Relaxed structures from a DFT study of CH3F adsorbed on Al-terminated θ-CuAl2(001)

They can include metastable forms and reference structures, such as a clean host or a free molecule. Learned potentials proposed many of the starting structures, and made any amorphous part.

A slab (Al64CCu24FH3), relaxed in rev-vdW-DF2 with the first 48 atoms held:
93
Lattice="12.0884 0 0 0 12.0884 0 0 0 25" pbc="T T F"
Al 3.979 0.957 6
Al 10.023 0.957 6
Al 0.957 2.065 6
Al 7.001 2.065 6
Al 5.088 3.979 6
Al 11.132 3.979 6
Al 2.065 5.088 6
Al 8.11 5.088 6
Al 3.979 7.001 6
Al 10.023 7.001 6
Al 0.957 8.11 6
Al 7.001 8.11 6
Al 5.088 10.023 6
Al 11.132 10.023 6
Al 2.065 11.132 6
Al 8.11 11.132 6
Cu 0 0 7.218
Cu 6.044 0 7.218
Cu 3.022 3.022 7.218
Cu 9.066 3.022 7.218
Cu 0 6.044 7.218
Cu 6.044 6.044 7.218
Cu 3.022 9.066 7.218
Cu 9.066 9.066 7.218
Al 2.065 0.957 8.435
Al 8.11 0.957 8.435
Al 5.088 2.065 8.435
Al 11.132 2.065 8.435
Al 0.957 3.979 8.435
Al 7.001 3.979 8.435
Al 3.979 5.088 8.435
Al 10.023 5.088 8.435
Al 2.065 7.001 8.435
Al 8.11 7.001 8.435
Al 5.088 8.11 8.435
Al 11.132 8.11 8.435
Al 0.957 10.023 8.435
Al 7.001 10.023 8.435
Al 3.979 11.132 8.435
Al 10.023 11.132 8.435
Cu 0 0 9.653
Cu 6.044 0 9.653
Cu 3.022 3.022 9.653
Cu 9.066 3.022 9.653
Cu 0 6.044 9.653
Cu 6.044 6.044 9.653
Cu 3.022 9.066 9.653
Cu 9.066 9.066 9.653
Al 3.963 0.943 10.807
Al 10.01 0.946 10.813
Al 0.946 2.075 10.828
Al 6.983 2.078 10.814
Al 5.09 3.967 10.82
Al 11.141 3.969 10.81
Al 2.075 5.099 10.815
Al 8.119 5.1 10.817
Al 3.967 6.992 10.816
Al 10.011 6.992 10.819
Al 0.945 8.13 10.814
Al 6.986 8.124 10.815
Al 5.093 10.018 10.825
Al 11.144 10.02 10.819
Al 2.077 11.145 10.808
Al 8.119 11.142 10.815
Cu 0.003 0.017 12.134
Cu 3.002 3.012 12.139
Cu 9.05 3.026 12.12
Cu 6.041 6.045 12.123
Cu 12.082 6.063 12.119
Cu 3.024 9.069 12.122
Cu 9.067 9.067 12.125
Cu 6.043 12.086 12.12
Al 8.136 0.926 13.096
Al 5.104 2.083 13.094
Al 11.136 2.111 13.094
Al 6.955 3.946 13.099
Al 0.898 3.972 13.084
Al 3.945 5.117 13.1
Al 9.999 5.111 13.105
Al 2.093 6.976 13.098
Al 8.142 6.966 13.098
Al 5.118 8.141 13.103
Al 11.176 8.167 13.094
Al 0.948 10.021 13.112
Al 6.973 9.994 13.104
Al 3.925 11.188 13.087
Al 9.994 11.162 13.102
Al 2.066 0.941 13.162
F 1.669 1.285 15.41
H 2.64 3.034 15.854
H 3.561 1.505 16.165
C 2.588 2.007 16.238
H 2.184 1.969 17.255

A slab (Al64CCu24FH3), relaxed in rev-vdW-DF2 with the first 48 atoms held:
93
Lattice="12.0884 0 0 0 12.0884 0 0 0 25" pbc="T T F"
Al 3.979 0.957 6
Al 10.023 0.957 6
Al 0.957 2.065 6
Al 7.001 2.065 6
Al 5.088 3.979 6
Al 11.132 3.979 6
Al 2.065 5.088 6
Al 8.11 5.088 6
Al 3.979 7.001 6
Al 10.023 7.001 6
Al 0.957 8.11 6
Al 7.001 8.11 6
Al 5.088 10.023 6
Al 11.132 10.023 6
Al 2.065 11.132 6
Al 8.11 11.132 6
Cu 0 0 7.218
Cu 6.044 0 7.218
Cu 3.022 3.022 7.218
Cu 9.066 3.022 7.218
Cu 0 6.044 7.218
Cu 6.044 6.044 7.218
Cu 3.022 9.066 7.218
Cu 9.066 9.066 7.218
Al 2.065 0.957 8.435
Al 8.11 0.957 8.435
Al 5.088 2.065 8.435
Al 11.132 2.065 8.435
Al 0.957 3.979 8.435
Al 7.001 3.979 8.435
Al 3.979 5.088 8.435
Al 10.023 5.088 8.435
Al 2.065 7.001 8.435
Al 8.11 7.001 8.435
Al 5.088 8.11 8.435
Al 11.132 8.11 8.435
Al 0.957 10.023 8.435
Al 7.001 10.023 8.435
Al 3.979 11.132 8.435
Al 10.023 11.132 8.435
Cu 0 0 9.653
Cu 6.044 0 9.653
Cu 3.022 3.022 9.653
Cu 9.066 3.022 9.653
Cu 0 6.044 9.653
Cu 6.044 6.044 9.653
Cu 3.022 9.066 9.653
Cu 9.066 9.066 9.653
Al 3.966 0.945 10.808
Al 10.012 0.947 10.815
Al 0.947 2.075 10.827
Al 6.981 2.077 10.814
Al 5.091 3.966 10.819
Al 11.142 3.969 10.81
Al 2.076 5.101 10.813
Al 8.118 5.1 10.819
Al 3.968 6.992 10.815
Al 10.01 6.991 10.816
Al 0.944 8.127 10.814
Al 6.986 8.124 10.815
Al 5.093 10.018 10.825
Al 11.143 10.02 10.82
Al 2.079 11.148 10.807
Al 8.119 11.143 10.816
Cu 0.011 0.02 12.139
Cu 3.005 3.019 12.134
Cu 9.048 3.028 12.119
Cu 6.044 6.044 12.125
Cu 12.085 6.06 12.12
Cu 3.025 9.068 12.121
Cu 9.065 9.069 12.123
Cu 6.042 12.087 12.122
Al 8.134 0.93 13.098
Al 5.09 2.074 13.112
Al 11.138 2.121 13.086
Al 6.944 3.935 13.095
Al 0.91 3.973 13.093
Al 3.948 5.117 13.102
Al 10 5.112 13.106
Al 2.096 6.975 13.096
Al 8.145 6.968 13.098
Al 5.116 8.138 13.104
Al 11.163 8.154 13.1
Al 0.937 10.004 13.092
Al 6.969 9.992 13.102
Al 3.922 11.187 13.087
Al 9.994 11.166 13.1
Al 2.082 0.958 13.162
F 1.734 1.35 15.41
H 0.055 0.273 15.878
C 1.082 0.388 16.246
H 1.642 11.536 16.165
H 1.11 0.791 17.264

A slab (Al64CCu24FH3), relaxed in rev-vdW-DF2 with the first 48 atoms held:
93
Lattice="12.0884 0 0 0 12.0884 0 0 0 25" pbc="T T F"
Al 3.979 0.957 6
Al 10.023 0.957 6
Al 0.957 2.065 6
Al 7.001 2.065 6
Al 5.088 3.979 6
Al 11.132 3.979 6
Al 2.065 5.088 6
Al 8.11 5.088 6
Al 3.979 7.001 6
Al 10.023 7.001 6
Al 0.957 8.11 6
Al 7.001 8.11 6
Al 5.088 10.023 6
Al 11.132 10.023 6
Al 2.065 11.132 6
Al 8.11 11.132 6
Cu 0 0 7.218
Cu 6.044 0 7.218
Cu 3.022 3.022 7.218
Cu 9.066 3.022 7.218
Cu 0 6.044 7.218
Cu 6.044 6.044 7.218
Cu 3.022 9.066 7.218
Cu 9.066 9.066 7.218
Al 2.065 0.957 8.435
Al 8.11 0.957 8.435
Al 5.088 2.065 8.435
Al 11.132 2.065 8.435
Al 0.957 3.979 8.435
Al 7.001 3.979 8.435
Al 3.979 5.088 8.435
Al 10.023 5.088 8.435
Al 2.065 7.001 8.435
Al 8.11 7.001 8.435
Al 5.088 8.11 8.435
Al 11.132 8.11 8.435
Al 0.957 10.023 8.435
Al 7.001 10.023 8.435
Al 3.979 11.132 8.435
Al 10.023 11.132 8.435
Cu 0 0 9.653
Cu 6.044 0 9.653
Cu 3.022 3.022 9.653
Cu 9.066 3.022 9.653
Cu 0 6.044 9.653
Cu 6.044 6.044 9.653
Cu 3.022 9.066 9.653
Cu 9.066 9.066 9.653
Al 3.966 0.954 10.819
Al 10.018 0.951 10.825
Al 0.945 2.079 10.808
Al 6.992 2.076 10.815
Al 5.101 3.968 10.813
Al 11.148 3.965 10.807
Al 2.076 5.097 10.828
Al 8.128 5.1 10.814
Al 3.97 6.991 10.81
Al 10.021 6.989 10.82
Al 0.947 8.122 10.814
Al 6.992 8.122 10.817
Al 5.1 10.014 10.819
Al 11.143 10.014 10.816
Al 8.124 11.146 10.815
Al 2.077 11.152 10.813
Cu 6.044 0.001 12.125
Cu 12.087 0.003 12.122
Cu 3.019 3.039 12.134
Cu 9.068 3.02 12.12
Cu 0.021 6.035 12.139
Cu 6.061 6.048 12.12
Cu 3.028 9.086 12.119
Cu 9.069 9.067 12.124
Al 8.138 0.928 13.104
Al 2.074 0.955 13.112
Al 5.117 2.096 13.102
Al 11.186 2.123 13.087
Al 6.974 3.948 13.096
Al 3.975 5.132 13.094
Al 10.009 5.104 13.095
Al 2.125 6.994 13.082
Al 8.157 6.967 13.099
Al 5.112 8.133 13.106
Al 11.166 8.139 13.1
Al 0.93 9.999 13.098
Al 6.968 9.989 13.098
Al 3.935 11.189 13.095
Al 9.992 11.163 13.103
Al 0.957 3.964 13.163
F 1.358 4.307 15.411
H 0.451 6.089 15.859
H 11.563 4.594 16.165
C 0.465 5.06 16.24
H 0.865 5.005 17.257

A slab (Al64CCu24FH3), relaxed in rev-vdW-DF2 with the first 48 atoms held:
93
Lattice="12.0884 0 0 0 12.0884 0 0 0 25" pbc="T T F"
Al 3.979 0.957 6
Al 10.023 0.957 6
Al 0.957 2.065 6
Al 7.001 2.065 6
Al 5.088 3.979 6
Al 11.132 3.979 6
Al 2.065 5.088 6
Al 8.11 5.088 6
Al 3.979 7.001 6
Al 10.023 7.001 6
Al 0.957 8.11 6
Al 7.001 8.11 6
Al 5.088 10.023 6
Al 11.132 10.023 6
Al 2.065 11.132 6
Al 8.11 11.132 6
Cu 0 0 7.218
Cu 6.044 0 7.218
Cu 3.022 3.022 7.218
Cu 9.066 3.022 7.218
Cu 0 6.044 7.218
Cu 6.044 6.044 7.218
Cu 3.022 9.066 7.218
Cu 9.066 9.066 7.218
Al 2.065 0.957 8.435
Al 8.11 0.957 8.435
Al 5.088 2.065 8.435
Al 11.132 2.065 8.435
Al 0.957 3.979 8.435
Al 7.001 3.979 8.435
Al 3.979 5.088 8.435
Al 10.023 5.088 8.435
Al 2.065 7.001 8.435
Al 8.11 7.001 8.435
Al 5.088 8.11 8.435
Al 11.132 8.11 8.435
Al 0.957 10.023 8.435
Al 7.001 10.023 8.435
Al 3.979 11.132 8.435
Al 10.023 11.132 8.435
Cu 0 0 9.653
Cu 6.044 0 9.653
Cu 3.022 3.022 9.653
Cu 9.066 3.022 9.653
Cu 0 6.044 9.653
Cu 6.044 6.044 9.653
Cu 3.022 9.066 9.653
Cu 9.066 9.066 9.653
Al 3.968 0.943 10.813
Al 10.014 0.944 10.819
Al 0.954 2.078 10.819
Al 6.991 2.075 10.81
Al 5.097 3.968 10.828
Al 11.152 3.967 10.814
Al 2.079 5.099 10.808
Al 8.122 5.097 10.814
Al 3.965 6.985 10.807
Al 10.014 6.989 10.816
Al 0.951 8.115 10.825
Al 6.989 8.112 10.82
Al 5.1 10.005 10.814
Al 11.146 10.008 10.815
Al 2.076 11.141 10.815
Al 8.122 11.141 10.817
Cu 0.001 0.001 12.124
Cu 3.039 3.025 12.134
Cu 9.086 3.016 12.119
Cu 0.003 6.046 12.122
Cu 6.035 6.023 12.139
Cu 3.02 9.065 12.12
Cu 9.067 9.063 12.124
Cu 6.048 12.072 12.12
Al 2.097 0.927 13.102
Al 8.133 0.932 13.105
Al 5.133 2.07 13.094
Al 11.189 2.109 13.095
Al 6.994 3.919 13.082
Al 0.955 3.97 13.112
Al 9.999 5.114 13.098
Al 2.123 6.946 13.087
Al 8.139 6.966 13.1
Al 5.103 8.123 13.096
Al 11.163 8.14 13.103
Al 0.928 9.995 13.104
Al 6.967 9.975 13.099
Al 3.948 11.158 13.096
Al 9.989 11.164 13.099
Al 3.964 5.087 13.163
F 4.306 4.683 15.413
H 6.098 5.562 15.874
C 5.064 5.571 16.242
H 4.618 6.569 16.151
H 4.99 5.183 17.263

A slab (Al64CCu24FH3), relaxed in rev-vdW-DF2 with the first 48 atoms held:
93
Lattice="12.0884 0 0 0 12.0884 0 0 0 25" pbc="T T F"
Al 3.979 0.957 6
Al 10.023 0.957 6
Al 0.957 2.065 6
Al 7.001 2.065 6
Al 5.088 3.979 6
Al 11.132 3.979 6
Al 2.065 5.088 6
Al 8.11 5.088 6
Al 3.979 7.001 6
Al 10.023 7.001 6
Al 0.957 8.11 6
Al 7.001 8.11 6
Al 5.088 10.023 6
Al 11.132 10.023 6
Al 2.065 11.132 6
Al 8.11 11.132 6
Cu 0 0 7.218
Cu 6.044 0 7.218
Cu 3.022 3.022 7.218
Cu 9.066 3.022 7.218
Cu 0 6.044 7.218
Cu 6.044 6.044 7.218
Cu 3.022 9.066 7.218
Cu 9.066 9.066 7.218
Al 2.065 0.957 8.435
Al 8.11 0.957 8.435
Al 5.088 2.065 8.435
Al 11.132 2.065 8.435
Al 0.957 3.979 8.435
Al 7.001 3.979 8.435
Al 3.979 5.088 8.435
Al 10.023 5.088 8.435
Al 2.065 7.001 8.435
Al 8.11 7.001 8.435
Al 5.088 8.11 8.435
Al 11.132 8.11 8.435
Al 0.957 10.023 8.435
Al 7.001 10.023 8.435
Al 3.979 11.132 8.435
Al 10.023 11.132 8.435
Cu 0 0 9.653
Cu 6.044 0 9.653
Cu 3.022 3.022 9.653
Cu 9.066 3.022 9.653
Cu 0 6.044 9.653
Cu 6.044 6.044 9.653
Cu 3.022 9.066 9.653
Cu 9.066 9.066 9.653
Al 3.968 0.948 10.815
Al 10.01 0.947 10.817
Al 0.944 2.084 10.814
Al 6.986 2.08 10.815
Al 5.093 3.973 10.825
Al 11.144 3.977 10.82
Al 2.079 5.104 10.807
Al 8.119 5.099 10.816
Al 3.966 6.989 10.808
Al 10.011 6.991 10.815
Al 0.947 8.12 10.827
Al 6.981 8.121 10.814
Al 5.09 10.011 10.819
Al 11.141 10.013 10.81
Al 2.076 11.145 10.813
Al 8.118 11.144 10.819
Cu 6.044 -0.001 12.125
Cu 12.085 0.016 12.12
Cu 3.025 3.024 12.121
Cu 9.066 3.025 12.123
Cu 6.042 6.043 12.122
Cu 0.01 6.065 12.139
Cu 3.005 9.063 12.134
Cu 9.047 9.072 12.119
Al 2.096 0.931 13.096
Al 8.144 0.924 13.098
Al 5.116 2.093 13.104
Al 11.164 2.111 13.1
Al 6.969 3.948 13.102
Al 0.939 3.962 13.093
Al 3.921 5.143 13.087
Al 9.993 5.122 13.1
Al 8.134 6.974 13.098
Al 5.09 8.118 13.112
Al 11.138 8.167 13.085
Al 0.911 10.018 13.093
Al 6.944 9.979 13.095
Al 3.948 11.161 13.102
Al 10 11.156 13.105
Al 2.08 7.002 13.162
F 1.729 7.402 15.41
H 0.011 6.382 15.859
H 1.567 5.51 16.175
C 1.035 6.467 16.242
H 1.06 6.877 17.257
